Relaxed crystal structures

IrB (Cmcm), no spin, relaxed in r2SCAN:
{"group": "Cmcm", "cell": {"a": 3.985, "b": 5.858, "c": 3.939}, "sites": [["Ir", "4c", 0, 0.2464, 0.25], ["B", "4c", 0, 0.6053, 0.25]]}

ReCoOsB2 (Imm2), relaxed in r2SCAN:
{"group": "Imm2", "cell": {"a": 3.317, "b": 4.383, "c": 6.738}, "sites": [["Co", "2a", 0, 0, 0], ["Re", "2b", 0, 0.5, 0.1983], ["Os", "2b", 0, 0.5, 0.8003], ["B", "4d", 0, 0.7902, 0.4969]]}

WCoB (P-62m), no spin, relaxed in r2SCAN:
{"group": "P-62m", "cell": {"a": 5.735, "c": 3.207}, "sites": [["W", "3g", 0.5889, 0, 0.5], ["Co", "3f", 0.248, 0, 0], ["B", "2c", "1/3", "2/3", 0], ["B", "1b", 0, 0, 0.5]]}

WRe3Co2B3 (Amm2), relaxed in r2SCAN:
{"group": "Amm2", "cell": {"a": 3.092, "b": 10.289, "c": 6.003}, "sites": [["W", "2b", 0.5, 0, 0.6], ["Re", "4e", 0.5, 0.2842, 0.6964], ["Re", "2a", 0, 0, 0.2501], ["Co", "4d", 0, 0.1199, 0.8781], ["B", "4d", 0, 0.3267, 0.0023], ["B", "2b", 0.5, 0, 0.9854]]}

CrRe3Co2B3 (Amm2), no spin, relaxed in r2SCAN:
{"group": "Amm2", "cell": {"a": 3.084, "b": 10.035, "c": 5.826}, "sites": [["Re", "2b", 0.5, 0, 0.595], ["Re", "4e", 0.5, 0.2973, 0.7199], ["Cr", "2a", 0, 0, 0.2559], ["Co", "4d", 0, 0.1242, 0.8945], ["B", "4d", 0, 0.3303, 0.0233], ["B", "2b", 0.5, 0, 0.9928]]}

W2Re3Co3B4 (Pm), relaxed in r2SCAN:
{"group": "Pm", "cell": {"a": 5.99, "b": 3.101, "c": 6.778, "beta": 90.33}, "sites": [["W", "1a", 0.027, 0, 0.17], ["Re", "1b", 0.4943, 0.5, 0.6677], ["Re", "1b", 0.9681, 0.5, 0.8387], ["Re", "1a", 0.5352, 0, 0.3202], ["W", "1a", 0.1497, 0, 0.5603], ["Co", "1b", 0.3515, 0.5, 0.0442], ["Co", "1b", 0.8443, 0.5, 0.4512], ["Co", "1a", 0.6483, 0, 0.9536], ["B", "1a", 0.278, 0, 0.88], ["B", "1b", 0.2617, 0.5, 0.3373], ["B", "1b", 0.7271, 0.5, 0.1335], ["B", "1a", 0.7665, 0, 0.6369]]}

W2Re3Co3B4 (Pm), no spin, relaxed in r2SCAN:
{"group": "Pm", "cell": {"a": 5.992, "b": 3.133, "c": 6.69, "beta": 91.01}, "sites": [["W", "1a", 0.027, 0, 0.17], ["Re", "1b", 0.4934, 0.5, 0.6669], ["Re", "1b", 0.9592, 0.5, 0.8402], ["W", "1a", 0.5337, 0, 0.3257], ["Re", "1a", 0.1486, 0, 0.5644], ["Co", "1b", 0.3532, 0.5, 0.0481], ["Co", "1b", 0.8416, 0.5, 0.4435], ["Co", "1a", 0.6434, 0, 0.9505], ["B", "1a", 0.2783, 0, 0.8783], ["B", "1b", 0.2482, 0.5, 0.3468], ["B", "1b", 0.7273, 0.5, 0.129], ["B", "1a", 0.7708, 0, 0.6325]]}

TaReCo2B2 (Pmn21), no spin, relaxed in r2SCAN:
{"group": "Pmn2_1", "cell": {"a": 3.225, "b": 5.729, "c": 6.622}, "sites": [["Ta", "2a", 0, 0.7753, 0.175], ["Re", "2a", 0, 0.2775, 0.325], ["Co", "2a", 0, 0.8972, 0.5569], ["Co", "2a", 0, 0.3888, 0.9411], ["B", "2a", 0, 0.0147, 0.8733], ["B", "2a", 0, 0.5331, 0.6224]]}

W2Re3Co3B4 (Pm), relaxed in r2SCAN:
{"group": "Pm", "cell": {"a": 5.992, "b": 3.133, "c": 6.69, "beta": 91.01}, "sites": [["W", "1a", 0.027, 0, 0.17], ["Re", "1b", 0.4934, 0.5, 0.6669], ["Re", "1b", 0.9592, 0.5, 0.8402], ["W", "1a", 0.5337, 0, 0.3257], ["Re", "1a", 0.1486, 0, 0.5644], ["Co", "1b", 0.3532, 0.5, 0.0481], ["Co", "1b", 0.8416, 0.5, 0.4435], ["Co", "1a", 0.6434, 0, 0.9505], ["B", "1a", 0.2783, 0, 0.8784], ["B", "1b", 0.2482, 0.5, 0.3468], ["B", "1b", 0.7273, 0.5, 0.129], ["B", "1a", 0.7708, 0, 0.6325]]}

W2Re3Co3B4 (Pm), relaxed in PBE:
{"group": "Pm", "cell": {"a": 6.039, "b": 3.148, "c": 6.732, "beta": 90.99}, "sites": [["W", "1a", 0.027, 0, 0.17], ["Re", "1b", 0.4938, 0.5, 0.6671], ["Re", "1b", 0.9593, 0.5, 0.8395], ["W", "1a", 0.5336, 0, 0.3251], ["Re", "1a", 0.1493, 0, 0.5634], ["Co", "1b", 0.3518, 0.5, 0.0468], ["Co", "1b", 0.8411, 0.5, 0.4445], ["Co", "1a", 0.6444, 0, 0.9511], ["B", "1a", 0.2768, 0, 0.8765], ["B", "1b", 0.2494, 0.5, 0.3466], ["B", "1b", 0.729, 0.5, 0.1295], ["B", "1a", 0.7707, 0, 0.6326]]}
